Relaxed structures from a DFT study of a stack of MoS2, MoS2 and WS2 (bottom to top) in AbA BaB CbC stacking; sites lettered from the bottom, anions in capitals, strained to a common lattice

They can include metastable forms, forms that only their symmetry keeps from distorting, and reference structures, such as a clean host or a free molecule. Many lattices were held, and may come from another functional.

A free-standing sheet (2 Mo, 6 S and 1 W atoms), relaxed in r2SCAN+rVV10:
9
Lattice="2.747 -1.586 0 2.747 1.586 0 0 0 30" pbc="T T F"
S 0 0 7.2
Mo 1.831 0 8.758
S 0 0 10.317
S 1.831 0 13.437
Mo 0 0 14.996
S 1.831 0 16.554
S 3.663 0 19.667
W 1.831 0 21.232
S 3.663 0 22.797

A free-standing sheet (2 Mo, 6 S and 1 W atoms), relaxed in rev-vdW-DF2:
9
Lattice="2.7415 -1.5828 0 2.7415 1.5828 0 0 0 30" pbc="T T F"
S 0 0 7.239
Mo 1.828 0 8.809
S 0 0 10.381
S 1.828 0 13.422
Mo 0 0 14.994
S 1.828 0 16.565
S 3.655 0 19.597
W 1.828 0 21.179
S 3.655 0 22.759

A free-standing sheet (2 Mo, 6 S and 1 W atoms), relaxed in optB86b-vdW:
9
Lattice="2.7398 -1.5818 0 2.7398 1.5818 0 0 0 30" pbc="T T F"
S 0 0 7.22
Mo 1.827 0 8.791
S 0 0 10.363
S 1.827 0 13.419
Mo 0 0 14.992
S 1.827 0 16.563
S 3.653 0 19.616
W 1.827 0 21.198
S 3.653 0 22.778

A free-standing sheet (2 Mo, 6 S and 1 W atoms), relaxed in LDA:
9
Lattice="2.7055 -1.562 0 2.7055 1.562 0 0 0 30" pbc="T T F"
S 0 0 7.398
Mo 1.804 0 8.954
S 0 0 10.512
S 1.804 0 13.434
Mo 0 0 14.993
S 1.804 0 16.549
S 3.607 0 19.462
W 1.804 0 21.031
S 3.607 0 22.598
